Relaxed surfaces of BaSe3 (P-421m)

Miller indices refer to the conventional cell with roughly a = 7.3 Å, c = 4.2 Å. A slab's termination, or an adsorbate's site, needn't be the most stable one. Unless it was free, the lattice is the bulk crystal's, which may come from another functional.

A (111) slab (16 Ba and 48 Se atoms), relaxed in r2SCAN+rVV10 with the first 26 atoms held:
64
Lattice="8.4355 0 0 -4.2477 16.3276 0 0 0 28.8897" pbc="T T F"
Ba 7.344 0.844 12.477
Se 4.304 2.434 12.526
Ba 2.064 4.926 12.477
Se -0.24 7.468 12.526
Ba 5.22 9.008 12.477
Se 2.18 10.598 12.526
Ba -0.06 13.09 12.477
Se -2.364 15.632 12.526
Se 2.428 1.384 13.552
Se 0.304 9.548 13.552
Se -0.912 3.966 13.682
Se -3.036 12.13 13.682
Se 2.98 7.479 14.445
Se 0.856 15.642 14.445
Se 4.856 6.028 14.673
Se 2.732 14.192 14.673
Ba 5.22 2.486 15.749
Ba -0.06 6.568 15.749
Ba 3.096 10.65 15.749
Ba -2.184 14.732 15.749
Se -0.24 0.946 15.798
Se 2.18 4.076 15.798
Se -2.364 9.11 15.798
Se 0.056 12.24 15.798
Se 0.304 3.026 16.825
Se -1.82 11.19 16.825
Se 5.023 12.462 8.027
Se 1.029 2.436 8.192
Se -1.574 11.007 8.154
Se 6.482 0.842 9.171
Se 1.814 5.778 9.163
Se 4.26 8.865 9.2
Se -0.138 14.027 9.204
Ba 4.025 3.033 9.321
Ba 2.189 11.405 9.337
Ba -3.022 15.605 9.277
Ba -1.012 7.432 9.377
Se 2.415 7.805 10.28
Se 0.441 16.062 10.292
Se -0.895 10.499 10.385
Se 1.215 2.295 10.549
Se 5.158 5.751 10.998
Se 3.035 14.009 11.122
Se 7.05 4.312 11.374
Se 4.903 12.544 11.375
Se 5.435 5.597 16.938
Se 3.29 13.759 16.954
Se 0.977 9.102 17.788
Se 3.035 0.811 17.913
Se 2.836 7.59 18.002
Se 0.733 15.716 18.051
Ba 8.21 0.136 18.907
Ba 3.129 4.278 18.92
Se 6.009 2.602 19.034
Se 0.056 5.722 19.001
Ba 6.176 8.26 18.999
Ba 0.741 12.338 18.998
Se 3.837 10.82 19.142
Se -2.213 13.961 19.196
Se 6.706 4.611 20.073
Se 3.379 7.189 20.252
Se 1.347 15.237 20.28
Se 5.265 12.176 20.433
Se -1.375 10.787 21.003

A (311) slab (24 Ba and 72 Se atoms), relaxed in r2SCAN+rVV10 with the first 36 atoms held:
96
Lattice="13.3472 0 0 -2.609 16.6681 0 0 0 27.9557" pbc="T T F"
Se 6.287 5.166 11.952
Se 10.508 5.268 12.032
Se 4.982 13.5 11.952
Se 9.204 13.602 12.032
Se 8.665 2.279 12.195
Se 7.361 10.613 12.195
Ba 5.369 1.946 12.698
Ba 12.043 1.946 12.698
Ba 4.065 10.28 12.698
Ba 10.738 10.28 12.698
Se 1.992 1.534 13.14
Se 0.687 9.868 13.14
Se 5.599 6.957 13.364
Se 4.295 15.291 13.364
Se 3.228 7.137 13.505
Se 1.924 15.471 13.505
Se 8.971 7.736 13.978
Se 7.667 16.07 13.978
Se -0.155 7.838 14.058
Se -1.459 16.172 14.058
Se 11.35 4.849 14.221
Se 10.045 13.183 14.221
Ba 1.38 4.515 14.724
Ba 8.054 4.515 14.724
Ba 0.076 12.849 14.724
Ba 6.749 12.849 14.724
Se 4.676 4.104 15.166
Se 3.372 12.438 15.166
Se 9.588 1.193 15.39
Se 8.284 9.527 15.39
Se 7.217 1.372 15.531
Se 5.913 9.707 15.531
Se 12.96 1.972 16.004
Se 11.656 10.306 16.004
Se 3.834 2.074 16.084
Se 2.53 10.408 16.084
Se 1.449 14.67 7.15
Se -0.702 15.428 7.664
Se 2.999 16.38 7.683
Se 2.176 6.057 7.974
Se 3.448 8.06 8.027
Ba 5.126 5.043 8.909
Ba 3.977 13.305 8.936
Ba 12.088 4.629 9.014
Se 8.622 4.807 9.008
Ba 10.771 12.937 8.971
Se 7.34 13.134 9.02
Se 9.778 9.996 9.345
Se 0.084 1.648 9.436
Se 11.063 1.742 9.379
Se -1.194 9.92 9.482
Se 3.519 2.537 9.947
Se 2.181 10.877 9.875
Se 7.858 2.774 9.994
Se 6.575 11.091 9.985
Se 3.381 16.24 10.03
Se 4.677 7.981 10.081
Ba 1.338 7.745 10.723
Ba 8.096 7.647 10.818
Ba 6.752 16.011 10.813
Ba -0.085 16.092 10.808
Se 10.016 15.591 10.937
Se 11.402 7.285 10.994
Se 2.972 4.313 11.428
Se 1.648 12.652 11.374
Se 0.633 4.684 11.595
Se -0.695 12.993 11.593
Se 0.708 7.404 16.228
Se -0.752 15.586 16.584
Ba 2.596 15.422 16.704
Ba 4.065 7.012 16.831
Ba 10.812 7.074 16.754
Ba 9.289 15.483 16.863
Se 7.398 6.618 17.142
Se 5.823 15.162 17.133
Se 12.278 3.804 17.381
Se 9.899 3.967 17.561
Se 8.059 12.395 17.808
Se 2.199 4.552 18.038
Se 10.761 11.302 17.957
Se 3.453 9.965 18.239
Se 1.165 12.903 18.239
Se 5.765 13.049 18.169
Se 4.733 1.626 18.288
Ba 8.331 1.383 18.6
Ba 6.934 9.461 18.602
Ba 0.228 9.703 18.614
Ba 1.344 1.437 18.719
Se 6.229 5.348 18.777
Se -0.453 14.48 18.886
Se 10.215 9.398 19.23
Se 11.499 0.935 19.413
Se 1.556 6.275 19.508
Se -0.736 6.685 19.588
Se 5.176 7.018 20.02
Se 10.18 15.709 19.969

A (100) slab (4 Ba and 12 Se atoms), relaxed in r2SCAN+rVV10:
16
Lattice="4.2327 0 0 0 7.2968 0 0 0 29.5425" pbc="T T F"
Se 2.133 5.222 7.847
Se 0.768 3.801 9.135
Ba 0.05 7.175 9.524
Se 2.091 2.315 10.532
Se 2.202 5.833 11.611
Ba 0.023 3.536 12.883
Se 3.531 7.238 13.015
Se 2.187 1.356 14.361
Se 2.046 5.004 15.181
Se 0.702 3.59 16.528
Ba 4.21 7.185 16.66
Se 2.03 2.184 17.931
Se 2.142 5.963 19.01
Ba 4.183 3.526 20.018
Se 3.465 0.152 20.408
Se 2.1 1.573 21.695

A (101) slab (6 Ba and 18 Se atoms), relaxed in r2SCAN+rVV10:
24
Lattice="7.2968 0 0 0 8.4355 0 0 0 26.2461" pbc="T T F"
Se 1.369 7.769 7.872
Ba 7.289 2.112 8.776
Se 3.701 2.479 9.173
Se 5.961 5.277 9.21
Se 2.245 4.309 9.502
Se 0.073 7.134 9.745
Ba 3.577 7.271 10.305
Se 5.008 1.891 11.063
Se 1.407 1.303 11.628
Ba 7.276 4.324 12.162
Se 3.62 4.584 12.798
Se 5.9 7.297 12.995
Se 2.251 6.478 13.251
Se 7.268 0.756 13.448
Ba 3.628 1.016 14.084
Se 5.055 4.036 14.618
Se 1.36 3.449 15.183
Ba 7.225 6.504 15.941
Se 3.721 6.641 16.501
Se 5.893 1.031 16.745
Se 2.313 0.063 17.037
Se 0.053 2.861 17.074
Ba 3.641 3.228 17.471
Se 5.017 6.006 18.374

A (111) slab (8 Ba and 24 Se atoms), relaxed in r2SCAN+rVV10 with the first 12 atoms held:
32
Lattice="8.4355 0 0 2.1238 8.1638 0 0 0 28.1265" pbc="T T F"
Se 1.148 1.648 12.526
Ba 4.188 3.238 12.477
Se 7.164 4.778 12.526
Ba 9.468 7.32 12.477
Se 7.707 2.698 13.552
Se 4.368 0.116 13.682
Se 1.948 4.767 14.445
Se 3.824 6.217 14.673
Ba 2.064 1.596 15.749
Ba 7.344 5.678 15.749
Se 7.46 0.006 15.798
Se 5.04 3.136 15.798
Se 6.08 7.962 7.994
Se 5.817 1.237 8.146
Se 3.282 3.337 9.218
Se 9.335 6.418 9.218
Ba 1.134 0.888 9.328
Ba 6.425 4.955 9.328
Se 1.47 4.398 10.333
Se 6.496 1.761 10.368
Se 4.099 6.43 11.139
Se 5.98 7.884 11.381
Se 5.575 1.049 16.851
Se 4.39 6.655 16.945
Se 8.27 3.133 17.831
Se 1.732 4.6 18.05
Ba 5.105 4.111 18.913
Ba 2.108 7.987 18.913
Se 2.914 1.5 19.025
Se 7.465 6.525 19.025
Se 5.672 7.646 20.077
Se 2.324 5.057 20.282

A (211) slab (8 Ba and 24 Se atoms), relaxed in r2SCAN+rVV10 with the first 12 atoms held:
32
Lattice="8.4355 0 0 -4.2477 10.3374 0 0 0 27.22" pbc="T T F"
Se 2.428 4.761 11.567
Ba 4.188 0.037 12.01
Se 2.18 8.026 12.845
Se 5.104 3.081 13.069
Ba 5.22 6.502 13.302
Se -3.036 9.845 13.457
Se 6.98 1.778 13.744
Se -0.24 5.057 13.836
Se 0.304 7.355 14.151
Ba 2.064 2.63 14.594
Se 4.304 0.282 15.43
Se 2.98 5.674 15.653
Se -3.287 8.743 8.164
Se -1.826 6.975 8.586
Ba 2.372 7.666 9.588
Se 4.363 5.332 10.203
Se 7.1 0.53 10.381
Se -0.795 7.319 10.711
Ba -1.014 3.878 10.867
Se -3.642 9.617 11.077
Se 1.877 2.482 11.184
Ba 3.281 9.147 15.814
Se 7.515 2.117 16.031
Se 4.875 4.399 16.373
Se -2.259 7.621 16.408
Se -1.773 9.893 16.802
Ba -0.201 5.129 17.116
Se 1.943 2.79 18.058
Ba 5.112 1.603 18.283
Se 5.368 4.752 18.648
Se 3.539 10.111 18.966
Se 0.071 1.996 19.306

A (210) slab (16 Ba and 48 Se atoms), relaxed in r2SCAN+rVV10:
64
Lattice="8.4654 0 0 0 16.316 0 0 0 28.8528" pbc="T T F"
Se 0.1 6.126 8.129
Ba 0.072 14.484 8.421
Se 6.414 9.595 8.748
Se 2.098 9.558 8.762
Se 2.058 0.768 9.103
Se 6.397 0.752 9.098
Se 6.563 5.813 9.395
Se 3.482 11.346 9.395
Se 7.775 11.334 9.548
Se 1.945 5.799 9.617
Ba 4.296 3.233 9.842
Ba 0.037 3.274 9.951
Se 6.398 13.205 10.222
Se 2.233 13.215 10.277
Se 5.045 0.032 10.935
Ba 4.178 8.371 10.928
Se 0.762 0.129 11.023
Ba 8.426 8.238 10.989
Se 2.279 3.037 12.313
Se 6.402 3.045 12.331
Se 2.054 10.402 12.533
Se 6.285 10.39 12.532
Se 3.582 4.996 12.81
Ba 4.246 12.983 12.786
Ba 8.462 12.959 12.818
Se 7.749 4.934 12.937
Se 2.082 15.748 12.877
Se 6.32 15.787 12.874
Se 2.196 6.833 13.329
Se 6.401 6.821 13.34
Ba 4.277 1.605 14.431
Ba 0.045 1.658 14.422
Se 0.74 9.778 14.419
Se 4.973 9.801 14.433
Se 6.429 12.746 15.523
Se 2.168 12.759 15.513
Se 3.516 14.646 15.916
Se 2.087 3.793 15.979
Se 6.315 3.831 15.976
Ba 4.23 6.62 16.034
Se 7.814 14.583 16.043
Ba 0.014 6.596 16.067
Se 2.053 9.189 16.321
Se 6.287 9.177 16.32
Se 2.17 0.218 16.522
Se 6.511 0.226 16.54
Se 4.994 3.135 17.83
Se 0.812 3.231 17.917
Ba 8.411 11.208 17.925
Ba 4.193 11.342 17.863
Se 2.166 6.375 18.631
Se 6.466 6.364 18.575
Ba 4.27 16.305 18.902
Ba 0.064 0.03 19.011
Se 6.178 13.781 19.236
Se 3.542 8.245 19.305
Se 7.715 8.233 19.457
Se 2.33 13.767 19.458
Se 2.165 2.511 19.755
Se 6.291 2.496 19.75
Se 2.182 9.985 20.105
Se 6.33 10.022 20.091
Ba 4.304 5.095 20.432
Se 4.333 13.453 20.724

A (311) slab (12 Ba and 36 Se atoms), relaxed in r2SCAN+rVV10 with the first 18 atoms held:
48
Lattice="8.4355 0 0 2.064 13.1867 0 0 0 27.4832" pbc="T T F"
Se 4.008 1.243 11.479
Se 4.304 7.01 11.952
Se 4.856 11.196 12.032
Se 7.524 8.914 12.195
Ba 7.344 5.605 12.698
Ba 8.376 12.199 12.698
Se 7.228 2.205 13.14
Se 2.428 6.608 13.364
Se 1.884 4.293 13.505
Se 2.18 10.06 13.978
Se 0.668 1.059 14.058
Se 5.4 11.963 14.221
Ba 4.188 2.062 14.724
Ba 5.22 8.655 14.724
Se 5.104 5.255 15.166
Se 8.74 9.658 15.39
Se 8.196 7.343 15.531
Se 8.492 13.109 16.004
Se 0.224 0.807 7.918
Se 2.95 3.17 7.942
Se 1.099 4.637 7.988
Ba 5.33 12.67 8.839
Ba 4.278 5.907 8.903
Se 4.975 9.273 8.998
Se 6.797 0.448 9.283
Se 8.258 11.338 9.406
Se 6.479 3.894 9.935
Se 1.292 5.855 10.049
Se 6.891 8.234 9.977
Ba 1.025 2.508 10.692
Ba 2.069 9.159 10.794
Se 2.992 12.295 11.039
Se 4.647 3.547 11.4
Se 7.052 4.278 16.171
Se 1.262 1.886 16.555
Ba 2.181 5.233 16.75
Ba 3.089 11.776 16.745
Se 2.956 8.41 17.311
Se 6.566 12.742 17.34
Se 6.018 10.425 17.565
Se 4.897 7.325 18.1
Se 4.239 3.187 18.226
Se 7.581 5.064 18.378
Ba 7.115 1.674 18.649
Ba 8.235 8.447 18.554
Se 2.341 1.971 18.88
Se 9.335 11.638 19.355
Se 2.913 12.689 19.921

A (221) slab (10 Ba and 30 Se atoms), relaxed in r2SCAN+rVV10 with the first 15 atoms held:
40
Lattice="10.3192 0 0 5.1596 9.9138 0 0 0 27.058" pbc="T T F"
Se 4.558 1.448 11.859
Se 10.921 1.448 11.859
Se 7.739 5.983 12.306
Se 2.58 2.582 12.549
Ba 5.16 8.158 12.927
Ba 10.319 8.158 12.927
Se 7.739 3.82 13.304
Se 7.739 0.309 13.481
Se 4.558 5.062 14.061
Se 10.921 5.062 14.061
Se 7.739 9.597 14.509
Se 12.899 6.196 14.752
Ba 5.16 1.858 15.13
Ba 10.319 1.858 15.13
Se 7.739 7.434 15.507
Se 12.9 9.036 8.015
Ba 4.95 0.775 8.77
Ba 10.534 0.771 8.769
Se 2.582 3.035 8.772
Se 12.898 6.812 8.837
Se 5.789 7.654 9.554
Se 9.692 7.656 9.555
Se 7.743 2.493 9.942
Se 7.739 8.703 10.414
Ba 4.926 4.547 10.7
Ba 10.563 4.544 10.685
Se 7.744 0.324 11.04
Se 12.901 6.78 11.235
Se 7.702 3.945 15.694
Se 4.595 8.697 16.19
Se 10.963 8.708 16.193
Se 12.952 9.764 16.936
Se 2.778 3.474 17.025
Ba 5.283 5.671 17.162
Ba 10.239 5.651 17.165
Se 7.778 7.565 17.878
Se 9.563 2.742 18.545
Se 5.774 1.739 18.615
Se 7.436 3.566 19.027
Se 3.734 2.746 19.072

A (301) slab (10 Ba and 30 Se atoms), relaxed in r2SCAN+rVV10 with the first 15 atoms held:
40
Lattice="7.2968 0 0 0 14.6453 0 0 0 26.1095" pbc="T T F"
Se 2.25 9.816 11.566
Ba 0 7.34 11.757
Se 5.047 4.753 11.883
Se 3.648 7.968 12.118
Se 0 1.224 12.45
Se 1.399 4.44 12.685
Ba 3.648 1.852 12.811
Se 5.898 14.021 13.001
Se 2.25 13.486 13.675
Ba 0 11.01 13.865
Se 5.047 8.422 13.992
Se 3.648 11.638 14.227
Se 0 4.894 14.559
Se 1.399 8.109 14.793
Ba 3.648 5.522 14.92
Se 0.98 6.633 7.766
Se 1.69 11.584 8.296
Se 3.379 0.644 8.382
Se 6.1 6.535 8.684
Ba 3.719 9.015 8.845
Se 2.382 6.217 9.635
Ba 0.179 3.636 9.735
Se 5.079 1.313 9.796
Se 4.043 3.675 10.032
Se 0.229 12.177 10.051
Se 1.508 0.746 10.442
Se 6.029 10.403 10.724
Ba 3.604 12.836 10.765
Se 5.906 3.074 15.154
Ba 7.24 0.086 15.832
Se 2.401 2.441 15.946
Se 5.052 12.076 16.082
Se 0.066 8.915 16.622
Se 3.932 0.724 16.668
Ba 3.609 9.234 16.901
Se 0.957 11.053 17.126
Se 5.177 6.432 17.714
Ba 0.112 4.033 17.814
Se 2.811 6.208 17.996
Se 5.459 1.355 18.362

A (310) slab (20 Ba and 60 Se atoms), relaxed in r2SCAN+rVV10 with the first 28 atoms held:
80
Lattice="8.4654 0 0 0 23.0744 0 0 0 27.3372" pbc="T T F"
Se 2.18 8.614 11.63
Se 6.413 8.614 11.63
Se 2.052 4.884 11.977
Se 6.285 4.884 11.977
Se 3.508 10.383 12.515
Se 7.74 10.383 12.515
Se 0.725 21.921 12.515
Se 4.958 21.921 12.515
Se 2.052 15.883 13.053
Se 6.285 15.883 13.053
Se 2.18 12.153 13.399
Se 6.413 12.153 13.399
Ba 0 6.922 13.669
Ba 4.233 6.922 13.669
Ba 0 18.459 13.669
Ba 4.233 18.459 13.669
Se 2.18 1.692 13.938
Se 6.413 1.692 13.938
Se 2.052 21.036 14.284
Se 6.285 21.036 14.284
Se 3.508 3.461 14.822
Se 7.74 3.461 14.822
Se 0.725 14.998 14.822
Se 4.958 14.998 14.822
Se 2.052 8.961 15.361
Se 6.285 8.961 15.361
Se 2.18 5.23 15.707
Se 6.413 5.23 15.707
Se 5.774 23.041 7.255
Se 0.068 12.352 8.117
Se 3.803 0.78 8.259
Se 7.727 0.708 8.366
Se 2.154 6.63 8.412
Se 6.295 6.653 8.387
Ba 0.017 9.061 9.247
Ba 4.258 9.075 9.249
Se 6.522 11.75 9.245
Se 2.137 15.559 9.179
Se 6.351 15.582 9.207
Ba 8.454 20.77 9.411
Se 1.894 11.701 9.515
Ba 4.29 20.852 9.453
Se 0.766 5.789 10.129
Se 4.966 5.785 10.135
Se 3.521 17.224 10.078
Se 7.75 17.238 10.088
Se 2.152 22.863 10.671
Se 6.471 22.879 10.747
Se 2.189 19.01 11.072
Se 6.431 19.019 11.105
Ba 8.42 13.92 11.229
Ba 4.173 14 11.247
Ba 4.276 2.298 11.416
Ba 0.015 2.353 11.492
Ba 4.248 11.491 15.845
Ba 0.043 11.547 15.921
Ba 8.406 22.919 16.091
Ba 4.187 22.999 16.108
Se 2.198 17.9 16.232
Se 6.422 17.909 16.266
Se 2.238 14.04 16.59
Se 6.385 14.056 16.666
Se 0.733 8.06 17.203
Se 4.999 8.055 17.208
Se 3.518 19.681 17.25
Se 7.754 19.695 17.259
Se 6.127 2.144 17.822
Ba 0.057 16.067 17.884
Ba 4.221 16.149 17.926
Se 2.289 2.094 18.092
Ba 0.025 4.769 18.088
Ba 4.249 4.784 18.09
Se 2.119 21.337 18.131
Se 6.37 21.36 18.158
Se 2.062 7.191 18.95
Se 6.387 7.215 18.925
Se 3.494 13.136 18.971
Se 8.036 13.064 19.078
Se 4.301 1.492 19.22
Se 1.541 13.878 20.082
